Relaxed structures: R3c LiNbO3(11-20) on P41212 MgAs4(103)

3 cells of LiNbO3(11-20) on 1 of MgAs4(103), with [1-10-1] along [010]; the film is strained by +4.9% and −4.6% in the plane and +0.3% along its normal. The learned potential PET-MAD placed the film on the substrate, for up to three pairs of terminations. DFT then relaxed up to 6 Å on each side of the interface, with the rest of the substrate held and the rest of the film rigid, and the same atoms of each slab alone.

The interface (96 As, 48 Li, 24 Mg, 48 Nb and 144 O atoms), relaxed in r2SCAN+rVV10:
360
Lattice="5.4005 0 0 0 22.6622 0 0 0 57.6" pbc="T T F"
As 2.782 16.488 7.273
As 3.075 12.935 7.548
As 4.81 11.225 7.691
As 4.472 14.957 7.651
As 3.591 18.64 7.655
As 3.206 22.645 7.673
As 2.389 2.162 8.158
As 2.865 6.36 8.176
Mg 3.621 8.895 8.501
Mg 1.749 20.587 8.731
As 0.123 18.441 9.041
Mg 4.145 4.204 9.14
As 5.04 22.511 9.304
Mg 0.949 15.83 9.43
As 0.529 2.094 9.636
As 1.105 6.03 9.743
As 2.076 13.365 9.737
As 0.266 11.731 9.899
As 1.655 9.722 10.102
As 5.314 8.077 10.296
As 2.676 20.332 11.152
As 4.528 18.8 11.276
As 3.059 16.806 11.353
As 3.682 22.507 11.375
As 4.817 15.145 11.515
As 3.204 3.825 11.568
Mg 3.723 12.685 11.811
As 2.324 6.035 11.937
Mg 1.604 1.761 12.239
As 2.822 10.158 12.174
Mg 4.334 7.981 12.799
As 0.124 22.25 12.902
As 5.04 3.716 13.126
Mg 1.066 19.718 13.196
As 0.538 5.922 13.556
As 2.162 17.253 13.557
As 0.946 9.928 13.661
As 0.361 15.625 13.691
As 1.754 13.585 13.783
As 5.277 12.079 14.038
As 2.577 1.518 14.79
As 4.455 0.012 15.044
As 3.061 20.635 15.137
As 3.646 3.669 15.167
As 3.238 7.676 15.272
As 4.862 19.007 15.271
Mg 3.766 16.542 15.631
As 2.34 9.882 15.702
As 2.824 14.01 15.926
Mg 1.634 5.617 16.029
Mg 4.334 11.842 16.575
As 0.124 3.448 16.678
As 5.04 7.577 16.902
Mg 1.066 0.917 16.973
As 0.538 9.783 17.332
As 2.162 21.114 17.333
As 0.946 13.789 17.437
As 0.361 19.486 17.467
As 1.754 17.446 17.559
As 5.277 15.94 17.814
As 2.577 5.379 18.566
As 4.455 3.873 18.82
As 3.061 1.833 18.913
As 3.646 7.53 18.943
As 4.862 0.206 19.047
As 3.238 11.536 19.048
Mg 3.766 20.403 19.408
As 2.34 13.742 19.478
As 2.824 17.871 19.702
Mg 1.634 9.478 19.805
Mg 4.334 15.703 20.352
As 0.124 7.309 20.455
Mg 1.066 4.777 20.749
As 5.04 11.438 20.678
As 2.162 2.313 21.109
As 0.538 13.644 21.108
As 0.361 0.685 21.243
As 0.946 17.65 21.213
As 1.754 21.307 21.336
As 5.277 19.801 21.59
As 2.577 9.24 22.342
As 4.455 7.734 22.597
As 3.061 5.694 22.689
As 3.646 11.391 22.719
As 4.862 4.067 22.824
As 3.238 15.397 22.824
Mg 3.766 1.602 23.184
As 2.34 17.603 23.254
As 2.824 21.732 23.478
Mg 1.634 13.339 23.581
As 0.157 11.171 24.175
Mg 4.349 19.535 24.16
Mg 0.972 8.612 24.425
As 5.086 15.331 24.439
As 2.065 6.162 24.837
As 0.602 17.513 24.936
As 0.301 4.51 25.029
As 0.966 21.546 25.031
As 1.663 2.458 25.083
As 5.202 0.978 25.449
As 3.048 9.622 26.067
As 2.665 13.164 26.176
As 4.511 11.58 26.335
As 4.665 7.885 26.43
As 3.836 15.264 26.569
As 3.349 19.33 26.816
Mg 3.528 5.43 26.887
As 2.418 21.594 27.03
As 2.774 2.827 27.23
Mg 1.6 17.317 27.651
As 1.799 10.139 28.048
As 0.246 15.047 28.149
As 5.13 19.285 28.41
Mg 4.139 0.793 28.459
As 1.479 6.404 28.605
As 0.141 8.425 28.592
Mg 1.572 12.81 28.626
As 0.619 21.545 28.642
As 0.925 2.721 28.753
As 5.12 4.805 28.921
Li 3.507 15.572 29.341
O 2.893 9.883 29.502
O 2.502 17.175 29.506
O 2.698 13.955 29.88
O 3.567 21.962 30.121
O 3.789 1.892 30.187
O 3.872 6.952 30.542
O 1.302 11.795 30.477
O 1.761 19.598 30.761
O 2.186 4.574 30.859
Nb 2.425 2.614 31.13
Li 5.109 19.679 31.087
Nb 2.135 21.588 31.116
Nb 2.356 6.423 31.246
Nb 2.177 10.246 31.22
Nb 2.301 17.866 31.188
Li 4.953 0.503 31.255
O 1.596 0.789 31.378
Li 5.079 11.902 31.424
Li 5.311 4.363 31.547
Li 5.208 7.84 31.467
O 1.665 8.411 31.538
Nb 1.869 14.099 31.496
O 1.96 15.909 31.868
O 3.908 18.29 31.991
O 0.097 13.614 32.111
O 0.181 21.237 32.103
O 3.665 10.82 32.174
O 0.37 6.079 32.318
O 3.68 3.372 32.444
O 0.953 2.983 32.724
O 0.92 10.703 32.83
O 1.071 18.123 32.847
O 2.909 21.223 32.841
O 2.915 13.523 32.899
O 3.016 6.212 33.079
O 4.483 0.794 33.16
O 4.616 8.404 33.225
O 4.494 15.916 33.293
Nb 4.867 2.55 33.801
Li 2.438 4.281 33.768
Nb 4.902 17.692 33.787
Nb 4.802 21.481 33.763
Nb 4.847 6.31 33.918
Nb 4.835 10.117 33.852
Li 2.41 11.773 33.867
Nb 4.775 13.966 33.887
Li 2.467 15.822 33.884
Li 2.455 19.482 33.885
Li 2.452 0.494 33.96
Li 2.456 7.98 33.968
O 4.597 19.661 34.351
O 4.723 4.561 34.541
O 4.621 12.187 34.464
O 2.953 9.902 34.744
O 2.995 2.263 34.813
O 0.908 14.568 34.815
O 2.998 17.472 34.781
O 0.866 22.102 34.819
O 0.906 7.102 34.925
O 3.597 14.576 35.405
O 3.573 22.081 35.369
O 0.291 2.276 35.491
O 3.63 7.047 35.477
O 0.264 9.891 35.514
O 0.298 17.404 35.471
O 1.917 4.609 35.757
O 1.917 12.163 35.757
O 1.917 19.717 35.757
Li 5.133 0.492 36.398
Nb 2.121 2.569 36.441
Li 5.135 4.266 36.437
Nb 2.121 6.347 36.395
Li 5.133 8.046 36.398
Nb 2.121 10.123 36.441
Li 5.135 11.82 36.437
Nb 2.121 13.901 36.395
Li 5.133 15.6 36.398
Nb 2.121 17.677 36.441
Li 5.135 19.374 36.437
Nb 2.121 21.455 36.395
O 1.915 0.832 37.079
O 1.915 8.386 37.079
O 1.915 15.94 37.079
O 0.269 6.083 37.337
O 0.269 13.638 37.337
O 0.269 21.192 37.337
O 3.592 3.255 37.438
O 3.592 10.809 37.438
O 3.592 18.363 37.438
O 0.892 3.257 37.963
O 0.892 10.811 37.963
O 0.892 18.366 37.963
O 2.97 6.087 38.064
O 2.97 13.641 38.064
O 2.97 21.195 38.064
O 4.617 0.832 38.322
O 4.617 8.386 38.322
O 4.617 15.94 38.322
Li 2.435 0.489 39.002
Nb 4.822 2.57 38.959
Li 2.432 4.269 38.962
Nb 4.822 6.346 39.005
Li 2.435 8.043 39.002
Nb 4.822 10.123 38.959
Li 2.432 11.823 38.962
Nb 4.822 13.9 39.005
Li 2.435 15.597 39.002
Nb 4.822 17.678 38.959
Li 2.432 19.377 38.962
Nb 4.822 21.454 39.005
O 4.616 4.609 39.644
O 4.616 12.163 39.644
O 4.616 19.717 39.644
O 2.97 2.306 39.901
O 2.97 9.861 39.901
O 2.97 17.415 39.901
O 0.892 7.032 40.002
O 0.892 14.586 40.002
O 0.892 22.14 40.002
O 3.593 7.034 40.528
O 3.593 14.589 40.528
O 3.593 22.142 40.528
O 0.27 2.31 40.628
O 0.27 9.864 40.628
O 0.27 17.418 40.628
O 1.917 4.609 40.886
O 1.917 12.163 40.886
O 1.917 19.717 40.886
Li 5.133 0.492 41.527
Nb 2.121 6.347 41.524
Li 5.133 8.046 41.527
Nb 2.121 13.901 41.524
Li 5.133 15.6 41.527
Nb 2.121 21.455 41.524
Nb 2.121 2.569 41.569
Li 5.135 4.266 41.566
Nb 2.121 10.123 41.569
Li 5.135 11.82 41.566
Nb 2.121 17.677 41.569
Li 5.135 19.374 41.566
O 1.915 0.832 42.208
O 1.915 8.386 42.208
O 1.915 15.94 42.208
O 0.269 6.083 42.466
O 0.269 13.638 42.466
O 0.269 21.192 42.466
O 3.592 3.255 42.567
O 3.592 10.809 42.567
O 3.592 18.363 42.567
O 0.892 3.257 43.092
O 0.892 10.811 43.092
O 0.892 18.366 43.092
O 2.97 6.087 43.192
O 2.97 13.641 43.192
O 2.97 21.195 43.192
O 4.617 0.832 43.451
O 4.617 8.386 43.451
O 4.617 15.94 43.451
Li 2.435 0.489 44.131
Nb 4.822 2.57 44.088
Li 2.432 4.269 44.091
Nb 4.822 6.346 44.134
Li 2.435 8.043 44.131
Nb 4.822 10.123 44.088
Li 2.432 11.823 44.091
Nb 4.822 13.9 44.134
Li 2.435 15.597 44.131
Nb 4.822 17.678 44.088
Li 2.432 19.377 44.091
Nb 4.822 21.454 44.134
O 4.616 4.609 44.773
O 4.616 12.163 44.773
O 4.616 19.717 44.773
O 2.96 2.305 45.036
O 2.96 9.859 45.036
O 2.96 17.413 45.036
O 0.89 7.008 45.13
O 0.89 14.562 45.13
O 0.89 22.116 45.13
O 0.251 2.287 45.741
O 3.6 7.077 45.678
O 0.251 9.841 45.741
O 3.6 14.631 45.678
O 0.251 17.395 45.741
O 3.6 22.185 45.678
O 1.99 4.619 46.051
O 1.99 12.173 46.051
O 1.99 19.727 46.051
Li 5.226 0.478 46.504
Li 5.226 8.033 46.504
Li 5.226 15.587 46.504
Nb 2.146 2.556 46.707
Li 5.069 4.218 46.688
Nb 2.163 6.366 46.695
Nb 2.146 10.11 46.707
Li 5.069 11.772 46.688
Nb 2.163 13.92 46.695
Nb 2.146 17.664 46.707
Li 5.069 19.326 46.688
Nb 2.163 21.474 46.695
O 1.8 0.832 47.396
O 1.8 8.386 47.396
O 1.8 15.94 47.396
O 0.226 6.205 47.609
O 0.226 13.759 47.609
O 0.226 21.314 47.609
O 3.564 3.02 47.82
O 3.564 10.575 47.82
O 3.564 18.128 47.82
O 0.837 3.42 48.057
O 0.837 10.974 48.057
O 0.837 18.528 48.057
O 2.959 6.044 48.339
O 2.959 13.598 48.339
O 2.959 21.152 48.339
Li 2.583 4.321 49.09
Li 2.583 11.875 49.09
Li 2.583 19.429 49.09
Nb 4.931 6.411 49.312
Nb 4.931 13.965 49.312
Nb 4.931 21.519 49.312
Li 2.233 0.602 49.447
O 4.322 0.781 49.369
Nb 5.14 2.699 49.401
Li 2.233 8.156 49.447
O 4.322 8.335 49.369
Nb 5.14 10.253 49.401
Li 2.233 15.71 49.447
O 4.322 15.89 49.369
Nb 5.14 17.807 49.401
O 4.497 4.464 49.963
O 4.497 12.018 49.963
O 4.497 19.572 49.963
O 1.012 6.676 50.211
O 1.012 14.23 50.211
O 1.012 21.784 50.211
O 1.149 2.208 50.339
O 1.149 9.762 50.339
O 1.149 17.316 50.339

The strained slab of R3c LiNbO3(11-20) alone (48 Li, 48 Nb and 144 O atoms), relaxed in r2SCAN+rVV10:
240
Lattice="5.4005 0 0 0 22.6622 0 0 0 34.56" pbc="T T F"
Li 2.708 15.666 6.529
O 2.437 17.299 7.24
O 2.443 14.175 7.505
O 1.711 10.792 7.739
O 3.859 2.098 7.805
O 4.182 9.281 7.909
O 3.904 6.049 8.031
O 3.787 21.595 8.009
O 1.691 4.255 8.149
O 1.595 19.797 8.24
Li 5.314 10.79 8.408
Li 5.087 7.704 8.54
O 1.757 7.854 8.643
Li 4.98 20.039 8.647
Li 4.932 0.556 8.684
O 1.635 0.749 8.727
Li 5.073 4.497 8.697
Nb 2.477 2.606 8.782
Nb 2.636 9.699 8.76
Nb 2.349 6.047 8.901
Nb 2.256 18.042 8.855
Nb 2.238 21.55 8.898
Nb 1.976 14.332 9.214
O 2.016 16.137 9.643
O 3.884 18.501 9.593
O 0.297 13.618 9.711
O 0.376 5.882 9.896
O 0.279 21.319 9.851
O 3.652 3.436 10.024
O 3.726 10.834 10.006
O 1.055 2.823 10.445
O 1.101 10.148 10.36
O 3.1 13.613 10.514
O 1.058 18.363 10.481
O 2.995 6.043 10.636
O 2.92 21.287 10.6
O 4.428 0.847 10.767
O 4.452 8.254 10.767
O 4.64 16.005 10.889
Li 2.464 11.569 11.344
Nb 4.92 2.58 11.438
Nb 4.939 10.01 11.352
Nb 4.932 17.743 11.409
Li 2.513 4.191 11.525
Nb 4.923 6.318 11.478
Nb 4.877 13.888 11.484
Nb 4.866 21.546 11.481
Li 2.604 15.803 11.617
Li 2.504 19.473 11.565
Li 2.535 0.567 11.692
Li 2.586 8.036 11.711
O 4.88 12.142 12.026
O 4.731 4.56 12.143
O 4.615 19.757 12.051
O 3.015 2.318 12.432
O 3.068 9.846 12.45
O 0.985 14.603 12.438
O 3.046 17.516 12.392
O 0.959 7.079 12.471
O 0.934 22.195 12.492
O 3.681 14.542 13.01
O 0.31 2.286 13.122
O 3.665 6.986 13.061
O 0.337 9.877 13.09
O 0.346 17.457 13.084
O 3.634 22.164 13.053
O 1.962 4.621 13.384
O 1.962 12.175 13.384
O 1.962 19.729 13.384
Li 5.177 0.504 14.024
Nb 2.166 6.359 14.021
Li 5.177 8.058 14.024
Nb 2.166 13.913 14.021
Li 5.177 15.613 14.024
Nb 2.166 21.467 14.021
Nb 2.166 2.581 14.067
Li 5.18 4.278 14.064
Nb 2.166 10.135 14.067
Li 5.18 11.832 14.064
Nb 2.166 17.689 14.067
Li 5.18 19.386 14.064
O 1.96 0.844 14.706
O 1.96 8.398 14.706
O 1.96 15.952 14.706
O 0.314 6.096 14.963
O 0.314 13.65 14.963
O 0.314 21.204 14.963
O 3.637 3.267 15.064
O 3.637 10.821 15.064
O 3.637 18.375 15.064
O 0.937 3.269 15.59
O 0.937 10.823 15.59
O 0.937 18.378 15.59
O 3.015 6.099 15.69
O 3.015 13.653 15.69
O 3.015 21.207 15.69
O 4.662 0.844 15.948
O 4.662 8.398 15.948
O 4.662 15.952 15.948
Li 2.48 0.501 16.628
Nb 4.866 2.582 16.586
Li 2.477 4.281 16.589
Nb 4.866 6.358 16.631
Li 2.48 8.055 16.628
Nb 4.866 10.136 16.586
Li 2.477 11.835 16.589
Nb 4.866 13.912 16.631
Li 2.48 15.609 16.628
Nb 4.866 17.69 16.586
Li 2.477 19.39 16.589
Nb 4.866 21.466 16.631
O 4.66 4.621 17.27
O 4.66 12.175 17.27
O 4.66 19.729 17.27
O 3.014 2.318 17.528
O 3.014 9.873 17.528
O 3.014 17.427 17.528
O 0.936 7.044 17.629
O 0.936 14.598 17.629
O 0.936 22.152 17.629
O 3.637 7.047 18.154
O 3.637 14.601 18.154
O 3.637 22.155 18.154
O 0.314 2.322 18.254
O 0.314 9.876 18.254
O 0.314 17.43 18.254
O 1.962 4.621 18.513
O 1.962 12.175 18.513
O 1.962 19.729 18.513
Li 5.177 0.504 19.153
Nb 2.166 2.581 19.196
Li 5.18 4.278 19.192
Nb 2.166 6.359 19.15
Li 5.177 8.058 19.153
Nb 2.166 10.135 19.196
Li 5.18 11.832 19.192
Nb 2.166 13.913 19.15
Li 5.177 15.613 19.153
Nb 2.166 17.689 19.196
Li 5.18 19.386 19.192
Nb 2.166 21.467 19.15
O 1.96 0.844 19.835
O 1.96 8.398 19.835
O 1.96 15.952 19.835
O 0.314 6.096 20.092
O 0.314 13.65 20.092
O 0.314 21.204 20.092
O 3.637 3.267 20.193
O 3.637 10.821 20.193
O 3.637 18.375 20.193
O 0.937 3.269 20.719
O 0.937 10.823 20.719
O 0.937 18.378 20.719
O 3.015 6.099 20.819
O 3.015 13.653 20.819
O 3.015 21.207 20.819
O 4.662 0.844 21.077
O 4.662 8.398 21.077
O 4.662 15.952 21.077
Nb 4.866 2.582 21.715
Li 2.477 4.281 21.718
Nb 4.866 10.136 21.715
Li 2.477 11.835 21.718
Nb 4.866 17.69 21.715
Li 2.477 19.39 21.718
Li 2.48 0.501 21.757
Nb 4.866 6.358 21.76
Li 2.48 8.055 21.757
Nb 4.866 13.912 21.76
Li 2.48 15.609 21.757
Nb 4.866 21.466 21.76
O 4.66 4.621 22.399
O 4.66 12.175 22.399
O 4.66 19.729 22.399
O 3.005 2.317 22.662
O 3.005 9.871 22.662
O 3.005 17.425 22.662
O 0.934 7.02 22.756
O 0.934 14.574 22.756
O 0.934 22.128 22.756
O 3.645 7.089 23.304
O 3.645 14.643 23.304
O 3.645 22.197 23.304
O 0.295 2.299 23.368
O 0.295 9.853 23.368
O 0.295 17.407 23.368
O 2.035 4.631 23.678
O 2.035 12.185 23.678
O 2.035 19.739 23.678
Li 5.27 0.491 24.13
Li 5.27 8.045 24.13
Li 5.27 15.599 24.13
Nb 2.19 2.568 24.334
Li 5.114 4.23 24.314
Nb 2.208 6.378 24.322
Nb 2.19 10.122 24.334
Li 5.114 11.784 24.314
Nb 2.208 13.932 24.322
Nb 2.19 17.676 24.334
Li 5.114 19.338 24.314
Nb 2.208 21.486 24.322
O 1.845 0.844 25.023
O 1.845 8.398 25.023
O 1.845 15.952 25.023
O 0.271 6.218 25.235
O 0.271 13.772 25.235
O 0.271 21.326 25.235
O 3.609 3.033 25.446
O 3.609 10.587 25.446
O 3.609 18.141 25.446
O 0.882 3.432 25.684
O 0.882 10.986 25.684
O 0.882 18.54 25.684
O 3.003 6.056 25.966
O 3.003 13.61 25.966
O 3.003 21.164 25.966
Li 2.628 4.333 26.716
Li 2.628 11.887 26.716
Li 2.628 19.441 26.716
Nb 4.976 6.423 26.938
Nb 4.976 13.977 26.938
Nb 4.976 21.531 26.938
O 4.366 0.793 26.995
Nb 5.185 2.711 27.027
O 4.366 8.348 26.995
Nb 5.185 10.265 27.027
O 4.366 15.902 26.995
Nb 5.185 17.819 27.027
Li 2.277 0.614 27.073
Li 2.277 8.168 27.073
Li 2.277 15.722 27.073
O 4.542 4.476 27.59
O 4.542 12.03 27.59
O 4.542 19.584 27.59
O 1.057 6.688 27.837
O 1.057 14.242 27.837
O 1.057 21.797 27.837
O 1.194 2.22 27.965
O 1.194 9.774 27.965
O 1.194 17.328 27.965

The interface (96 As, 48 Li, 24 Mg, 48 Nb and 144 O atoms), relaxed in r2SCAN+rVV10:
360
Lattice="5.4005 0 0 0 22.6622 0 0 0 56" pbc="T T F"
As 2.782 16.488 6.594
As 3.075 12.935 6.87
As 4.81 11.225 7.013
As 4.472 14.957 6.973
As 3.591 18.64 6.976
As 3.206 22.645 6.995
As 2.389 2.162 7.479
As 2.865 6.36 7.497
Mg 3.621 8.895 7.822
Mg 1.749 20.587 8.053
As 0.123 18.441 8.363
Mg 4.145 4.204 8.462
As 5.04 22.511 8.625
Mg 0.949 15.83 8.752
As 0.529 2.094 8.958
As 1.105 6.03 9.064
As 2.076 13.365 9.059
As 0.266 11.731 9.22
As 1.655 9.722 9.423
As 5.314 8.077 9.618
As 2.676 20.332 10.473
As 4.528 18.8 10.597
As 3.059 16.806 10.675
As 3.682 22.507 10.696
As 4.817 15.145 10.837
As 3.204 3.825 10.89
Mg 3.723 12.685 11.133
As 2.324 6.035 11.258
As 2.822 10.158 11.495
Mg 1.604 1.761 11.561
Mg 4.334 7.981 12.121
As 0.124 22.25 12.224
As 5.04 3.716 12.447
Mg 1.066 19.718 12.518
As 0.538 5.922 12.878
As 2.162 17.253 12.878
As 0.946 9.928 12.982
As 0.361 15.625 13.013
As 1.754 13.585 13.105
As 5.277 12.079 13.359
As 2.577 1.518 14.111
As 4.455 0.012 14.366
As 3.646 3.669 14.489
As 3.061 20.635 14.458
As 3.238 7.676 14.593
As 4.862 19.007 14.593
As 2.34 9.882 15.023
Mg 3.766 16.542 14.953
As 2.824 14.01 15.247
Mg 1.634 5.617 15.35
Mg 4.334 11.842 15.897
As 0.124 3.448 16
As 5.04 7.577 16.223
Mg 1.066 0.917 16.294
As 0.538 9.783 16.654
As 2.162 21.114 16.654
As 0.946 13.789 16.758
As 0.361 19.486 16.789
As 1.754 17.446 16.881
As 5.277 15.94 17.135
As 2.577 5.379 17.888
As 4.455 3.873 18.142
As 3.061 1.833 18.234
As 3.646 7.53 18.265
As 4.862 0.206 18.369
As 3.238 11.536 18.369
Mg 3.766 20.403 18.729
As 2.34 13.742 18.8
As 2.824 17.871 19.023
Mg 1.634 9.478 19.126
Mg 4.334 15.703 19.673
As 0.124 7.309 19.776
As 5.04 11.438 19.999
Mg 1.066 4.777 20.07
As 2.162 2.313 20.43
As 0.538 13.644 20.43
As 0.946 17.65 20.534
As 0.361 0.685 20.565
As 1.754 21.307 20.657
As 5.277 19.801 20.912
As 2.577 9.24 21.664
As 4.455 7.734 21.918
As 3.061 5.694 22.01
As 3.646 11.391 22.041
As 4.862 4.067 22.145
As 3.238 15.397 22.145
Mg 3.766 1.602 22.505
As 2.34 17.603 22.576
As 2.824 21.732 22.799
Mg 1.634 13.339 22.902
As 0.169 11.224 23.481
Mg 4.304 19.506 23.494
Mg 1.09 8.663 23.753
As 5.044 15.322 23.812
As 2.143 6.174 24.176
As 0.857 21.467 24.228
As 0.342 4.55 24.33
As 0.579 17.48 24.279
As 1.703 2.482 24.479
As 5.222 0.956 24.698
As 3.203 9.614 25.482
As 2.567 13.228 25.483
As 4.461 11.69 25.58
As 4.936 7.974 25.72
As 3.702 15.322 25.925
As 2.995 19.035 25.952
Mg 3.752 5.497 26.183
As 2.013 21.196 26.377
As 2.839 2.882 26.596
Mg 3.915 0.402 27.087
Mg 1.254 17.451 27.177
Mg 0.916 12.352 27.534
As 2.3 10.166 27.567
As 0.053 14.921 27.667
As 0.486 8.625 27.816
As 4.549 18.899 27.795
As 0.776 2.856 27.889
As 1.89 6.64 27.967
As 0.175 21.097 27.962
As 0.034 5.089 28.172
O 2.946 0.274 28.807
O 4.406 15.267 29.166
O 1.622 17.878 29.186
O 0.938 11.693 29.484
O 1.465 2.642 29.644
O 3.306 12.874 29.746
O 4.47 7.528 29.962
O 3.074 20.459 30.044
O 2.955 5.119 30.089
Nb 2.51 11.166 30.267
Li 0.029 16.909 30.271
Nb 2.851 18.593 30.322
Nb 2.781 7.231 30.432
Li 0.152 9.034 30.48
O 2.274 9.097 30.533
Li 5.201 12.815 30.483
Nb 3.066 14.744 30.517
Li 5.214 20.553 30.512
Nb 2.769 22.369 30.484
Li 5.116 5.626 30.633
Li 5.35 1.89 30.729
Nb 2.808 3.428 30.749
O 3.119 16.601 30.984
O 3.339 1.476 31.182
O 1.337 14.284 31.224
O 1.077 21.987 31.215
O 4.754 18.773 31.262
O 4.744 3.702 31.435
O 4.426 11.185 31.39
O 1.199 6.567 31.63
O 1.827 11.268 32.023
O 4.047 14.172 31.997
O 1.99 18.827 32.034
O 3.971 21.772 32.06
O 3.82 6.647 32.215
O 1.974 3.745 32.338
O 0.366 16.561 32.35
O 0.425 1.494 32.532
O 0.243 9.034 32.451
Li 2.607 16.986 32.926
Nb 0.012 7.232 33.03
Nb 5.382 10.988 32.976
Nb 0.234 14.818 33.028
Nb 0.141 18.562 32.965
Nb 0.084 22.373 33.031
Li 2.487 1.682 33.122
Li 2.377 5.671 33.086
Li 2.449 12.929 33.058
Li 2.53 20.58 33.066
Nb 0.069 3.476 33.188
Li 2.322 9.338 33.155
O 0.329 12.812 33.544
O 0.364 20.361 33.548
O 0.238 5.223 33.781
O 1.984 15.069 33.928
O 1.877 7.574 34.042
O 4.066 17.968 34.026
O 1.964 22.578 33.96
O 3.981 2.74 34.099
O 3.963 10.361 34.065
O 1.295 10.452 34.59
O 4.648 15.097 34.617
O 1.354 17.938 34.56
O 1.269 2.799 34.69
O 4.643 22.615 34.701
O 4.634 7.519 34.764
O 2.998 5.228 34.964
O 2.998 12.782 34.964
O 2.998 20.336 34.964
Li 5.183 1.79 35.605
Nb 2.793 3.49 35.602
Li 5.18 5.57 35.644
Nb 2.793 7.267 35.648
Li 5.183 9.344 35.605
Nb 2.793 11.044 35.602
Li 5.18 13.124 35.644
Nb 2.793 14.821 35.648
Li 5.183 16.898 35.605
Nb 2.793 18.598 35.602
Li 5.18 20.678 35.644
Nb 2.793 22.375 35.648
O 2.999 1.451 36.286
O 2.999 9.005 36.286
O 2.999 16.559 36.286
O 4.645 3.753 36.544
O 4.645 11.307 36.544
O 4.645 18.861 36.544
O 1.323 6.581 36.645
O 1.323 14.135 36.645
O 1.323 21.689 36.645
O 4.022 6.579 37.17
O 4.022 14.133 37.17
O 4.022 21.687 37.17
O 1.945 3.75 37.27
O 1.945 11.304 37.27
O 1.945 18.858 37.27
O 0.297 1.451 37.529
O 0.297 9.005 37.529
O 0.297 16.559 37.529
Li 2.48 1.793 38.209
Nb 0.093 3.49 38.212
Li 2.482 5.567 38.169
Nb 0.093 7.267 38.166
Li 2.48 9.347 38.209
Nb 0.093 11.044 38.212
Li 2.482 13.121 38.169
Nb 0.093 14.821 38.166
Li 2.48 16.901 38.209
Nb 0.093 18.598 38.212
Li 2.482 20.675 38.169
Nb 0.093 22.375 38.166
O 0.299 5.228 38.851
O 0.299 12.782 38.851
O 0.299 20.336 38.851
O 1.945 7.53 39.108
O 1.945 15.084 39.108
O 1.945 22.638 39.108
O 4.023 2.804 39.209
O 4.023 10.358 39.209
O 4.023 17.912 39.209
O 1.322 2.802 39.735
O 1.322 10.356 39.735
O 1.322 17.91 39.735
O 4.645 7.527 39.835
O 4.645 15.081 39.835
O 4.645 22.635 39.835
O 2.998 5.228 40.093
O 2.998 12.782 40.093
O 2.998 20.336 40.093
Li 5.183 1.79 40.734
Nb 2.793 3.49 40.731
Li 5.183 9.344 40.734
Nb 2.793 11.044 40.731
Li 5.183 16.898 40.734
Nb 2.793 18.598 40.731
Li 5.18 5.57 40.773
Nb 2.793 7.267 40.776
Li 5.18 13.124 40.773
Nb 2.793 14.821 40.776
Li 5.18 20.678 40.773
Nb 2.793 22.375 40.776
O 2.999 1.451 41.415
O 2.999 9.005 41.415
O 2.999 16.559 41.415
O 4.645 3.753 41.673
O 4.645 11.307 41.673
O 4.645 18.861 41.673
O 1.323 6.581 41.773
O 1.323 14.135 41.773
O 1.323 21.689 41.773
O 4.022 6.579 42.299
O 4.022 14.133 42.299
O 4.022 21.687 42.299
O 1.945 3.75 42.399
O 1.945 11.304 42.399
O 1.945 18.858 42.399
O 0.297 1.451 42.658
O 0.297 9.005 42.658
O 0.297 16.559 42.658
Li 2.48 1.793 43.337
Nb 0.093 3.49 43.341
Li 2.482 5.567 43.298
Nb 0.093 7.267 43.295
Li 2.48 9.347 43.337
Nb 0.093 11.044 43.341
Li 2.482 13.121 43.298
Nb 0.093 14.821 43.295
Li 2.48 16.901 43.337
Nb 0.093 18.598 43.341
Li 2.482 20.675 43.298
Nb 0.093 22.375 43.295
O 0.299 5.228 43.979
O 0.299 12.782 43.979
O 0.299 20.336 43.979
O 4.006 2.846 44.333
O 1.912 7.482 44.265
O 4.006 10.4 44.333
O 1.912 15.036 44.265
O 4.006 17.954 44.333
O 1.912 22.59 44.265
O 4.606 0.036 44.948
O 1.28 2.775 44.877
O 4.606 7.59 44.948
O 1.28 10.329 44.877
O 4.606 15.144 44.948
O 1.28 17.883 44.877
O 3.002 5.21 45.284
O 3.002 12.765 45.284
O 3.002 20.319 45.284
Li 5.091 1.838 45.68
Li 5.091 9.392 45.68
Li 5.091 16.946 45.68
Nb 2.677 3.485 45.934
Li 5.109 5.474 45.878
Nb 2.904 7.26 45.933
Nb 2.677 11.039 45.934
Li 5.109 13.028 45.878
Nb 2.904 14.814 45.933
Nb 2.677 18.593 45.934
Li 5.109 20.582 45.878
Nb 2.904 22.368 45.933
O 2.926 1.465 46.564
O 2.926 9.019 46.564
O 2.926 16.573 46.564
O 4.596 3.556 46.794
O 1.188 6.615 46.784
O 4.596 11.11 46.794
O 1.188 14.169 46.784
O 4.596 18.664 46.794
O 1.188 21.723 46.784
O 3.976 6.633 47.419
O 3.976 14.187 47.419
O 3.976 21.741 47.419
O 1.855 3.756 47.586
O 1.855 11.31 47.586
O 1.855 18.864 47.586
O 0.509 1.371 48.504
Li 2.47 1.762 48.455
Nb 5.223 3.316 48.522
Nb 0.462 6.953 48.456
O 0.509 8.925 48.504
Li 2.47 9.316 48.455
Nb 5.223 10.87 48.522
Nb 0.462 14.507 48.456
O 0.509 16.48 48.504
Li 2.47 16.87 48.455
Nb 5.223 18.424 48.522
Nb 0.462 22.061 48.456
Li 3.124 5.415 48.723
Li 3.124 12.97 48.723
Li 3.124 20.524 48.723
O 5.194 5.131 49.147
O 5.194 12.685 49.147
O 5.194 20.239 49.147
O 3.767 2.797 49.376
O 1.928 6.729 49.423
O 3.767 10.351 49.376
O 1.928 14.283 49.423
O 3.767 17.906 49.376
O 1.928 21.837 49.423
